Relaxed structures: amorphous SiO2/HfO2 with an oxide layer of 75% Ga and 25% Zr

Each slab has the added oxide between SiO2 below and HfO2 above. Learned potentials melted, quenched and relaxed it. DFT then relaxed only its middle, for up to 12 steps.

A slab (Ga6Hf24O109Si24Zr2), relaxed in r2SCAN:
165
Lattice="10.5 0 0 0 10.5 0 0 0 29" pbc="T T F"
O 2.17 0.05 5.421
O 4.675 0.869 5.446
O 9.89 1.242 5.38
O 7.197 1.579 5.623
O 4.207 8.718 5.783
O 5.341 3.475 5.901
Si 0.76 0.581 6.074
Si 3.661 10.243 6.051
Si 5.706 1.906 6.166
O 4.379 6.017 6.16
O 2.787 3.875 6.263
Si 8.631 1.666 6.373
Si 4.265 4.461 6.615
Si 4.683 7.5 6.773
O 0.191 9.733 6.78
O 0.354 4.46 6.931
O 1.183 1.843 6.999
O 8.65 3.185 6.963
O 6.298 7.531 7.035
Si 1.56 3.396 7.21
O 8.454 5.859 7.338
O 8.646 0.603 7.616
Si 9.352 4.511 7.566
O 3.704 10.429 7.676
O 5.608 1.663 7.783
Si 7.62 7.162 7.922
O 8.622 8.437 7.919
Si 9.533 9.768 7.923
O 3.813 7.754 8.129
O 4.452 4.374 8.239
Si 4.726 0.668 8.706
O 2.054 3.38 8.755
O 9.582 4.357 9.162
O 10.36 10.066 9.282
Si 3.221 4.327 9.377
O 2.587 5.827 9.416
O 7.384 7.02 9.467
Si 3.594 7.094 9.573
O 5.649 10.195 9.692
O 3.983 1.335 10.009
O 4.98 6.385 10.127
Si 8.842 4.401 10.623
Si 6.514 6.32 10.588
O 2.923 8.154 10.563
O 7.247 4.845 10.714
Si 10.242 9.771 10.84
O 10.236 8.126 10.921
Si 5.092 0.553 11.012
O 3.595 4.041 10.959
O 6.157 1.696 11.44
O 9.708 5.547 11.362
O 8.862 10.274 11.451
O 8.988 3.076 11.577
O 0.972 10.395 11.765
O 6.702 7.252 11.876
Si 10.005 6.963 11.977
Ga 2.582 7.607 12.226
O 4.547 10.271 12.305
Si 3.739 4.714 12.443
O 3.719 6.297 12.616
Ga 5.901 2.579 12.931
O 0.88 6.926 12.868
Si 8.821 2.788 13.178
O 5.121 4.225 13.153
O 8.922 7.24 13.191
Ga 8.715 10.184 13.236
Si 7.29 7.678 13.307
Si 1.297 10.118 13.342
O 2.51 9.013 13.369
O 2.574 4.162 13.456
O 8.263 1.352 13.729
O 7.413 3.547 13.668
O 7.262 9.222 13.719
O 10.376 9.661 13.995
O 10.067 3.19 14.064
O 2.178 0.663 14.305
O 5.515 1.313 14.284
Hf 4.113 10.213 14.293
O 6.454 6.865 14.384
Ga 0.227 7.03 14.67
Si 2.137 4.512 14.945
Hf 6.663 5.035 14.997
O 0.742 5.315 15.088
O 8.584 5.013 15.431
O 1.453 8.002 15.6
O 4.187 8.656 15.574
Hf 6.823 1.918 15.732
O 1.697 3.141 15.688
O 9.424 7.663 15.874
O 5.859 3.543 15.956
Hf 10.04 3.679 16.04
O 3.193 5.245 15.997
O 3.944 0.628 16.264
O 8.765 2.108 16.339
O 0.31 0.408 16.428
Zr 2.036 1.301 16.46
Ga 10.463 9.078 16.558
Ga 8.603 6.379 16.92
Hf 2.996 7.849 16.894
O 6.81 5.933 17.009
O 9.935 5.178 17.523
O 6.262 1.555 17.576
Si 3.122 5.161 17.683
O 1.468 9.043 17.703
O 0.657 2.497 17.796
O 6.439 9.378 17.846
O 9.211 9.601 17.901
O 1.866 6.146 18.048
O 4.35 6.176 18.02
Hf 4.871 0.041 18.088
Hf 9.527 1.163 18.196
O 3.116 3.711 18.34
O 2.803 0.903 18.585
O 3.693 8.889 18.583
O 8.583 2.89 18.725
O 8.536 6.993 18.797
Hf 6.186 6.039 18.898
Hf 0.044 6.039 19.197
Hf 7.738 9.075 19.249
Hf 6.888 2.321 19.404
Zr 1.824 2.586 19.442
Hf 1.976 9.533 19.507
O 8.062 0.57 19.577
O 6.027 4.212 19.715
O 0.582 0.714 19.762
O 5.428 0.804 19.842
O 0.653 4.239 19.865
O 6.163 7.737 19.866
O 0.687 7.866 19.852
O 4.128 2.474 21.449
O 9.379 2.467 21.445
O 9.373 5.977 21.446
O 9.369 9.478 21.444
O 4.121 5.983 21.453
O 4.119 9.48 21.45
O 1.406 2.475 21.638
O 6.656 2.475 21.637
O 1.399 5.977 21.645
O 6.648 5.978 21.647
O 1.397 9.478 21.644
O 6.647 9.476 21.646
Hf 0.284 0.727 21.93
Hf 5.534 0.727 21.933
Hf 0.29 4.223 21.928
Hf 5.539 4.224 21.934
Hf 0.284 7.728 21.93
Hf 5.532 7.729 21.938
Hf 2.872 2.475 23.032
Hf 8.123 2.472 23.029
Hf 2.87 5.977 23.035
Hf 8.123 5.975 23.031
Hf 2.868 9.478 23.035
Hf 8.12 9.476 23.031
O 4.163 0.728 23.407
O 9.413 0.722 23.404
O 4.166 4.226 23.403
O 9.417 4.221 23.397
O 4.161 7.732 23.41
O 9.413 7.727 23.401
O 1.72 0.73 23.459
O 6.972 0.728 23.459
O 1.726 4.224 23.458
O 6.978 4.223 23.458
O 1.72 7.727 23.458
O 6.973 7.726 23.461

A slab (Ga6Hf24O109Si24Zr2), relaxed in r2SCAN:
165
Lattice="10.5 0 0 0 10.5 0 0 0 29" pbc="T T F"
O 2.688 8.373 5.388
O 5.634 8.903 5.428
O 8.114 7.74 5.485
O 8.917 5.226 5.72
O 0.233 7.231 5.709
O 9.83 2.774 5.933
O 7.098 3.295 6.136
O 2.514 5.866 6.058
Si 9.237 6.753 6.148
Si 4.132 8.754 6.09
O 1.936 1.716 6.208
Si 1.753 7.309 6.235
Si 7.04 8.724 6.232
O 4.581 2.198 6.398
Si 8.638 3.799 6.433
O 4.945 4.82 6.378
O 7.721 10.191 6.451
O 3.812 10.216 6.698
O 10.269 0.332 6.804
Si 0.407 1.832 6.76
Si 5.612 3.394 6.802
Si 3.354 1.25 6.909
Si 3.883 5.871 6.953
O 4.424 7.41 6.978
Si 8.854 0.055 7.564
O 9.16 6.843 7.771
O 6.888 8.104 7.753
O 1.863 7.658 7.855
O 8.757 3.938 8.06
O 0.353 2.418 8.298
O 8.46 1.379 8.414
O 5.71 3.415 8.406
O 3.043 1.366 8.478
O 3.432 5.638 8.508
Si 8.254 7.881 8.625
O 9.001 9.326 8.608
Si 9.342 2.672 8.892
Si 2.546 6.866 9.133
Si 5.324 3.413 9.934
O 1.302 6.18 9.925
Si 2.834 1.793 10.031
O 3.761 3.121 10.243
O 8.111 7.419 10.155
O 3.358 7.785 10.178
O 5.818 4.851 10.444
O 9.408 2.881 10.473
O 1.397 2.104 10.703
O 6.172 2.291 10.764
O 3.373 0.532 10.901
Si 0.921 5.908 11.448
Si 0.193 2.857 11.494
O 0.656 4.382 11.75
Si 8.555 7.119 11.697
Si 6.21 5.322 11.925
O 10.158 6.827 11.855
Ga 3.889 7.624 11.9
O 7.764 5.747 12.101
O 5.284 6.561 12.26
Si 6.12 2.226 12.378
O 2.296 6.237 12.362
Si 3.561 0.39 12.499
O 8.212 8.349 12.677
O 3.908 9.292 12.789
O 4.793 1.414 12.871
O 10.294 2.297 12.922
O 6.031 3.887 12.857
O 7.357 1.49 13.06
O 2.271 0.669 13.412
Si 2.734 5.928 13.957
O 9.962 0.052 14.109
Ga 8.884 2.009 14.06
O 3.668 7.205 14.146
O 3.579 4.572 14.299
Hf 8.392 9.35 14.37
O 8.164 3.61 14.69
O 1.38 5.912 14.812
Ga 3.399 8.92 14.764
Hf 1.087 0.58 15.023
O 6.432 6.204 14.955
Zr 6.486 4.284 15.132
O 1.571 8.971 15.21
O 4.073 0.037 15.333
O 6.521 9.194 15.271
O 2.105 2.671 15.412
O 5.012 2.675 15.37
O 7.974 0.758 15.465
Si 3.542 3.437 15.505
O 9.227 8.111 15.581
O 10.146 2.229 15.721
Zr 5.852 0.672 15.863
Hf 0.512 7.284 16.004
Ga 5.948 7.574 15.958
Ga 0.629 3.751 16.197
O 10.067 5.288 16.441
O 4.214 8.112 16.454
O 3.626 4.14 16.95
O 0.324 0.187 17.078
O 6.875 4.475 17.159
Hf 9.014 1.415 17.289
O 6.804 1.72 17.509
O 1.655 7.064 17.571
O 6.818 7.174 17.666
O 5.354 10.114 17.667
Si 4.049 9.087 17.761
O 1.246 3.491 17.934
Hf 8.654 5.378 17.9
O 2.814 10.069 17.894
O 8.15 10.182 18.076
O 8.946 3.347 18.167
O 9.586 7.344 18.155
Ga 8.141 8.404 18.239
Hf 1.212 0.132 18.925
Hf 6.419 3.439 18.86
Hf 3.24 3.667 18.873
O 4.774 2.342 18.992
O 4.36 8.144 19.029
Hf 6.513 0.244 19.184
O 10.052 1.365 19.167
O 4.87 5 19.198
Hf 0.86 6.838 19.311
O 10.054 5.231 19.407
Hf 5.683 6.766 19.521
Hf 0.088 3.261 19.567
O 2.029 1.952 19.74
O 7.345 5.331 19.681
O 2.146 5.231 19.792
O 7.048 8.713 19.778
O 1.253 8.796 19.78
O 7.373 1.873 19.859
O 3.714 0.006 21.39
O 8.963 0.008 21.389
O 3.709 3.516 21.387
O 8.96 3.508 21.389
O 3.715 7.008 21.387
O 8.964 7.011 21.386
O 1.187 0.01 21.584
O 6.437 0.008 21.581
O 1.184 3.509 21.584
O 6.434 3.51 21.583
O 1.19 7.011 21.578
O 6.439 7.011 21.586
Hf 2.3 1.76 21.873
Hf 7.551 1.76 21.873
Hf 2.303 5.261 21.871
Hf 7.551 5.26 21.872
Hf 2.307 8.761 21.873
Hf 7.556 8.76 21.874
Hf 4.971 0.008 22.971
Hf 10.218 0.007 22.972
Hf 4.964 3.51 22.97
Hf 10.214 3.508 22.973
Hf 4.968 7.009 22.973
Hf 10.221 7.009 22.968
O 3.674 1.765 23.342
O 8.923 1.76 23.346
O 3.671 5.263 23.347
O 8.924 5.263 23.343
O 3.679 8.759 23.347
O 8.93 8.761 23.346
O 0.864 1.758 23.4
O 6.114 1.758 23.396
O 0.865 5.26 23.394
O 6.113 5.258 23.397
O 0.871 8.758 23.396
O 6.12 8.761 23.398

A slab (Ga6Hf24O109Si24Zr2), relaxed in r2SCAN:
165
Lattice="10.5 0 0 0 10.5 0 0 0 29" pbc="T T F"
O 8.064 9.692 5.329
O 6.904 7.275 5.57
O 8.141 2.042 5.77
O 1.685 6.778 5.84
O 9.667 7.594 5.844
O 1.143 9.414 5.833
O 4.306 6.373 5.966
Si 8.178 8.204 6.034
O 1.596 1.596 6.147
O 2.412 4.269 6.208
Si 8.206 0.493 6.323
Si 0.683 7.931 6.367
O 10.346 3.455 6.522
Si 2.838 5.842 6.493
Si 5.647 7.048 6.622
Si 0.858 0.258 6.715
O 9.749 0.4 6.838
Si 1.409 3.101 6.78
Si 8.802 3.103 6.846
O 8.108 4.556 7.021
O 6.993 0.261 7.418
O 5.395 8.51 7.351
O 7.948 8.412 7.654
O 6.148 6.028 7.77
O 0.767 7.976 7.998
O 2.857 6.079 8.087
Si 6.639 9.309 8.087
O 8.52 2.298 8.243
O 1.36 10.481 8.238
Si 7.375 5.182 8.339
O 1.627 2.932 8.367
Si 0.899 9.18 9.089
O 6.852 3.969 9.273
O 8.281 5.942 9.476
O 6.241 9.07 9.646
Si 7.997 2.859 9.69
Si 3.133 5.954 9.672
Si 2.336 3.117 9.813
O 3.443 4.333 9.832
O 4.164 7.195 9.759
O 9.961 8.983 9.763
O 2.804 1.612 10.214
O 1.981 9.463 10.305
O 7.109 1.787 10.482
Si 5.373 7.942 10.49
O 9.243 3.308 10.666
O 2.027 6.323 10.814
O 1.284 3.534 10.93
Si 2.056 0.424 11.049
Si 7.728 6.164 11.022
O 6.207 6.656 10.951
Si 9.585 8.545 11.266
O 0.521 0.849 11.462
O 8.515 7.424 11.557
Si 10.427 3.759 11.748
O 4.785 8.729 11.766
O 8.843 9.873 11.757
O 10.403 5.368 12.003
O 0.404 7.994 12.037
Si 6.886 1.777 12.083
O 7.768 4.992 12.138
Si 1.064 6.508 12.124
O 3.095 0.24 12.305
O 5.818 0.596 12.261
Si 9.661 0.614 12.384
Si 4.588 10.109 12.526
O 8.386 1.594 12.691
O 6.254 3.078 12.845
O 0.048 2.959 13.169
Si 7.002 4.44 13.475
O 1.715 6.394 13.613
O 10.176 10.483 13.747
O 6.139 5.674 14.078
O 4.569 9.948 14.131
O 7.936 3.79 14.665
Ga 3.366 0.77 14.872
O 2.592 2.494 14.864
Ga 0.65 2.813 14.916
O 1.915 10.287 15.107
O 7.562 0.335 15.355
Ga 5.919 9.912 15.547
Hf 9.581 10.11 15.499
Zr 1.702 6.169 15.595
O 5.54 3.742 15.756
O 0.549 4.442 15.842
O 3.496 5.253 15.779
Ga 5.445 5.715 15.761
O 4.945 1.064 15.946
Zr 7.15 2.461 15.942
O 5.57 8.174 15.913
O 10.264 1.419 15.973
Ga 3.744 3.428 16.029
O 0.046 8.312 15.99
Ga 1.997 9.164 16.446
O 2.872 7.578 16.578
O 8.65 2.912 17.432
O 3.423 2.587 17.613
O 5.789 6.25 17.553
O 8.904 9.859 17.603
O 0.844 6.267 17.694
O 8.766 6.303 17.667
O 3.507 9.886 17.662
O 6.241 2.381 17.769
Hf 4.81 8.122 17.817
O 0.902 9.91 17.819
O 6.056 9.876 17.779
O 0.714 2.849 18.026
Hf 10.008 4.584 17.958
Hf 9.92 7.972 18.05
Hf 4.713 1.058 18.145
Hf 10.066 1.178 18.155
O 3.196 4.702 19.236
Hf 7.199 6.212 19.177
Hf 7.333 2.914 19.346
Hf 2.25 2.956 19.315
O 3.237 7.96 19.292
Hf 7.41 9.849 19.292
O 8.511 1.13 19.446
O 8.554 4.548 19.405
Hf 2.094 6.288 19.369
O 8.417 8.074 19.418
Hf 2.198 9.834 19.387
O 3.26 1.087 19.613
O 5.933 7.996 19.615
O 0.668 4.654 19.747
O 0.667 8.057 19.711
O 0.722 0.953 19.797
O 5.962 0.992 19.821
O 6.089 4.535 19.788
O 1.858 2.799 21.413
O 7.113 2.795 21.421
O 1.862 6.295 21.412
O 7.113 6.289 21.417
O 1.858 9.792 21.412
O 7.107 9.798 21.419
O 4.583 2.795 21.606
O 9.834 2.799 21.617
O 4.586 6.295 21.614
O 9.834 6.298 21.609
O 4.582 9.798 21.614
O 9.828 9.795 21.604
Hf 0.443 1.045 21.892
Hf 5.698 1.047 21.904
Hf 0.449 4.549 21.898
Hf 5.7 4.544 21.9
Hf 0.447 8.049 21.894
Hf 5.696 8.046 21.9
Hf 3.11 2.794 22.996
Hf 8.361 2.796 23.007
Hf 3.11 6.294 23
Hf 8.363 6.295 23.002
Hf 3.107 9.795 22.999
Hf 8.361 9.794 23.001
O 1.811 1.045 23.365
O 4.252 1.05 23.425
O 7.064 1.049 23.38
O 9.506 1.041 23.42
O 4.254 4.541 23.419
O 7.064 4.545 23.378
O 1.812 4.55 23.375
O 9.508 4.55 23.425
O 1.815 8.047 23.369
O 4.256 8.044 23.425
O 7.067 8.045 23.371
O 9.509 8.048 23.422

A slab (Ga6Hf24O109Si24Zr2), relaxed in r2SCAN:
165
Lattice="10.5 0 0 0 10.5 0 0 0 29" pbc="T T F"
O 3.106 8.949 5.344
O 0.48 10.253 5.373
O 5.95 8.423 5.496
O 4.925 0.256 5.825
O 8.492 9.428 5.932
Si 4.584 9.181 6.022
O 8.967 1.576 6.074
Si 1.683 9.349 6.067
O 7.892 6.78 6.171
Si 9.61 0.079 6.252
Si 7.364 8.308 6.34
O 0.907 7.991 6.461
O 6.48 2.259 6.588
O 8.209 4.13 6.764
O 10.202 5.732 6.883
Si 5.309 1.259 7.029
Si 8.014 2.541 6.996
Si 8.597 5.654 7.114
O 3.987 2.076 7.398
O 2.145 10.183 7.379
Si 0.682 6.831 7.539
O 4.511 8.769 7.616
O 10.131 0.107 7.809
O 2.105 6.207 7.911
O 7.072 8.589 7.923
O 5.833 0.377 8.292
Si 1.116 0.447 8.373
O 1.533 2.036 8.358
O 8.243 2.182 8.568
Si 3.064 2.583 8.596
Si 5.747 9.278 8.562
O 3.358 4.165 8.663
O 8.265 6.064 8.664
O 0.012 7.313 8.944
Si 2.675 5.5 9.231
Si 9.141 6.913 9.732
O 3.748 6.552 9.845
O 1 10.496 9.927
O 3.816 2.056 10.001
O 5.393 8.725 10.03
Si 8.114 2.095 10.119
O 6.547 2.129 10.402
O 1.701 4.908 10.433
O 8.931 0.767 10.48
O 8.341 8.108 10.48
O 8.855 3.389 10.721
Si 4.509 7.59 10.828
Si 5.066 2.275 11.034
O 9.505 5.938 10.954
Si 10.379 0.327 11.077
Si 9.268 4.56 11.701
O 5.542 6.704 11.739
O 3.432 8.373 11.744
O 5.123 3.748 11.752
Si 8.494 8.879 11.909
O 9.994 9.487 11.917
O 0.32 1.49 12.049
O 5.095 1.093 12.138
Si 1.69 4.538 12.055
O 7.292 9.937 12.103
O 2.485 3.218 12.537
O 0.105 4.277 12.561
O 8.071 4.662 12.827
O 2.202 5.871 12.753
Zr 5.878 5.15 12.866
Si 6.062 0.065 12.953
O 2.683 0.066 13.114
Ga 1.779 1.627 13.069
O 8.487 7.918 13.223
Si 3.503 9.204 13.159
O 5.109 9.366 13.424
O 6.62 0.837 14.251
Ga 2.803 6.533 14.282
O 4.49 5.658 14.399
O 3.007 8.307 14.409
O 6.461 3.73 14.55
O 6.927 6.401 14.614
Hf 8.625 3.928 14.741
Si 8.263 7.305 14.67
O 1.147 1.584 14.862
O 9.477 6.174 14.92
O 8.856 2.06 15.132
Hf 5.681 2.006 15.523
O 4.105 0.935 15.609
Ga 10.108 0.916 15.74
O 1.614 6.341 15.679
O 0.116 4.084 15.806
Si 0.202 5.709 15.908
O 8.252 8.323 15.933
Ga 2.368 0.752 16.001
Zr 5.737 5.374 15.988
O 4.571 3.658 16.276
O 0.799 10.048 16.291
O 7.811 4.615 16.458
O 5.217 7.025 17.322
O 6.504 1.974 17.419
O 2.042 2.135 17.402
O 9.176 0.345 17.482
O 10.273 5.77 17.516
O 2.864 10.239 17.701
Hf 8.097 9.115 17.762
O 6.098 9.759 17.842
Hf 0.874 3.704 17.912
O 2.644 4.76 17.93
Ga 1.006 9.192 17.929
O 9.521 2.908 18.006
Ga 4.201 3.723 18.083
O 5.906 4.671 18.088
Hf 4.271 8.8 18.104
Hf 7.639 3.553 18.176
O 2.276 7.843 18.236
O 9.94 8.282 18.471
O 7.643 7.42 18.879
O 4.346 2.206 19.1
Hf 6.114 0.882 19.183
Hf 2.555 1.144 19.2
Hf 5.966 6.326 19.244
Hf 9.493 6.466 19.226
Hf 9.571 1.271 19.293
Hf 2.666 6.221 19.316
O 0.835 10.325 19.537
O 0.902 2.419 19.579
O 7.956 5.04 19.647
O 7.708 2.188 19.676
O 0.795 5.3 19.716
O 4.396 7.559 19.668
O 4.35 10.237 19.725
O 7.911 10.2 19.682
O 4.285 5.011 19.799
O 2.586 0.94 21.366
O 6.087 0.94 21.37
O 9.587 0.941 21.369
O 2.588 6.192 21.375
O 6.087 6.188 21.373
O 9.591 6.192 21.372
O 2.591 3.665 21.565
O 6.089 3.661 21.566
O 9.59 3.665 21.57
O 2.59 8.913 21.568
O 6.09 8.911 21.564
O 9.589 8.913 21.566
Hf 4.341 10.026 21.85
Hf 0.84 4.78 21.857
Hf 4.34 4.779 21.855
Hf 7.84 4.777 21.854
Hf 0.838 10.028 21.851
Hf 7.841 10.028 21.853
Hf 2.59 2.19 22.952
Hf 6.089 2.189 22.956
Hf 9.589 2.19 22.956
Hf 2.588 7.442 22.96
Hf 6.089 7.441 22.956
Hf 9.589 7.441 22.957
O 0.839 0.895 23.323
O 4.339 0.894 23.32
O 7.84 0.894 23.327
O 0.838 6.146 23.331
O 4.341 6.145 23.328
O 7.84 6.145 23.326
O 0.842 3.335 23.38
O 4.339 3.336 23.38
O 7.838 3.335 23.381
O 0.839 8.588 23.379
O 4.34 8.587 23.38
O 7.838 8.586 23.381

A slab (Ga6Hf24O109Si24Zr2), relaxed in r2SCAN:
165
Lattice="10.5 0 0 0 10.5 0 0 0 29" pbc="T T F"
O 5.563 3.87 5.401
O 8.309 4.967 5.415
O 2.836 3.386 5.636
O 0.028 6.51 5.675
O 0.514 9.245 5.791
O 0.252 3.848 5.899
O 1.137 1.319 6.093
Si 7.028 4.199 6.103
Si 9.777 5.136 6.137
O 6.629 0.207 6.296
O 9.182 0.542 6.314
O 7.637 2.713 6.311
Si 4.324 3.213 6.277
O 4.456 1.588 6.406
Si 1.472 2.885 6.372
Si 0.607 7.782 6.505
O 4.326 9.26 6.455
Si 0.201 0.11 6.626
Si 5.103 0.162 6.848
Si 7.81 1.194 6.811
O 2.194 7.564 6.823
O 6.644 5.121 7.398
Si 3.623 8.075 7.394
O 4.559 6.758 7.607
O 4.365 4.037 7.7
O 9.522 5.233 7.724
O 10.154 7.907 7.828
O 1.792 2.909 7.963
Si 5.218 5.362 8.166
O 0.399 10.289 8.247
O 7.838 1.337 8.413
O 5.194 0.178 8.455
O 3.38 8.829 8.819
Si 10.381 8.952 9.06
Si 1.562 3.905 9.247
Si 9.235 4.674 9.22
O 1.833 5.545 9.184
O 8.027 3.651 9.456
Si 4.155 10.066 9.549
O 0.021 3.818 9.699
O 5.461 5.663 9.688
O 1.244 8.216 9.714
Si 7.457 2.175 9.809
O 3.103 0.708 9.931
O 8.987 5.994 10.1
Si 1.796 6.805 10.245
O 9.359 8.587 10.277
O 5.971 2.602 10.425
O 2.506 3.27 10.358
O 4.944 9.59 10.865
O 8.095 1.275 10.986
Si 2.727 1.821 11.04
O 3.262 6.775 10.951
Si 4.772 6.114 11.07
Si 9.465 7.133 11.122
O 0.635 6.583 11.464
O 1.394 1.301 11.743
O 5.754 7.254 11.688
Si 5.212 3.144 11.793
O 4.65 4.686 11.78
O 3.97 2.1 12.035
Si 5.724 8.852 12.069
O 7.089 9.692 12.344
Si 8.201 0.425 12.382
O 9.745 10.404 12.436
O 8.651 7.164 12.465
Si 0.654 0.539 12.966
O 6.021 3.146 13.167
O 1.941 4.213 13.26
Ga 1.369 5.851 13.258
O 1.522 9.772 13.425
O 4.827 8.818 13.45
O 9.066 4.338 13.573
O 8.107 1.35 13.692
O 2.497 7.319 13.853
Ga 8.813 6.12 13.993
O 0.49 1.709 14.117
O 0.097 6.695 14.228
Si 3.958 7.758 14.404
Ga 0.9 8.387 14.389
O 5.199 0.892 14.742
Zr 9.049 2.825 14.721
Ga 1.713 3.159 14.718
O 4.812 6.458 14.76
Zr 5.386 2.738 15
Ga 5.414 9.812 15.443
O 7.83 6.2 15.477
O 3.424 3.237 15.556
O 7.249 3.227 15.685
O 3.814 8.784 15.688
O 0.252 3.601 15.758
O 6.82 8.726 15.755
O 0.018 8.938 15.805
Ga 6.167 6.566 15.967
O 5.755 5.049 17.267
O 9.005 2.196 17.376
O 5.364 2.461 17.395
O 1.889 2.287 17.548
O 5.38 7.536 17.517
O 2.027 7.58 17.509
O 5.381 10.166 17.466
O 8.958 4.731 17.64
O 1.934 4.814 17.6
O 2.047 10.102 17.604
Hf 3.523 3.444 17.724
Hf 7.265 3.497 17.727
Hf 0.396 8.905 17.677
O 8.926 9.803 17.712
Hf 0.191 3.492 17.811
Hf 7.123 8.921 17.762
Hf 3.655 8.735 17.885
O 7.435 7.272 18.862
O 10.489 7.255 18.86
Hf 8.964 0.886 19.024
Hf 5.406 1.006 19.049
Hf 5.447 6.106 19.037
Hf 1.919 6.191 19.009
Hf 1.92 0.943 19.097
Hf 8.962 6.001 19.144
O 7.199 2.044 19.179
O 0.14 2.055 19.322
O 3.675 2.08 19.284
O 3.705 7.283 19.348
O 3.836 4.761 19.379
O 7.127 4.77 19.53
O 0.24 10.05 19.507
O 3.755 10.035 19.522
O 7.055 10.053 19.498
O 0.236 4.79 19.555
O 1.943 0.683 21.175
O 5.448 0.681 21.174
O 8.946 0.684 21.175
O 1.952 5.933 21.188
O 5.451 5.932 21.188
O 8.953 5.938 21.194
O 1.947 3.406 21.379
O 5.45 3.406 21.376
O 8.949 3.41 21.383
O 1.951 8.653 21.372
O 5.449 8.651 21.372
O 8.95 8.656 21.38
Hf 0.2 4.524 21.675
Hf 3.699 4.521 21.668
Hf 7.199 4.524 21.673
Hf 0.201 9.772 21.656
Hf 3.7 9.77 21.654
Hf 7.199 9.769 21.658
Hf 1.946 1.931 22.762
Hf 5.447 1.931 22.761
Hf 8.946 1.931 22.764
Hf 1.953 7.187 22.77
Hf 5.45 7.185 22.771
Hf 8.952 7.188 22.776
O 0.195 0.637 23.131
O 3.698 0.638 23.126
O 7.196 0.637 23.131
O 3.703 5.89 23.143
O 7.2 5.89 23.148
O 0.197 3.078 23.197
O 3.697 3.079 23.192
O 7.196 3.079 23.195
O 0.207 5.891 23.151
O 0.204 8.334 23.19
O 3.701 8.335 23.19
O 7.198 8.333 23.192
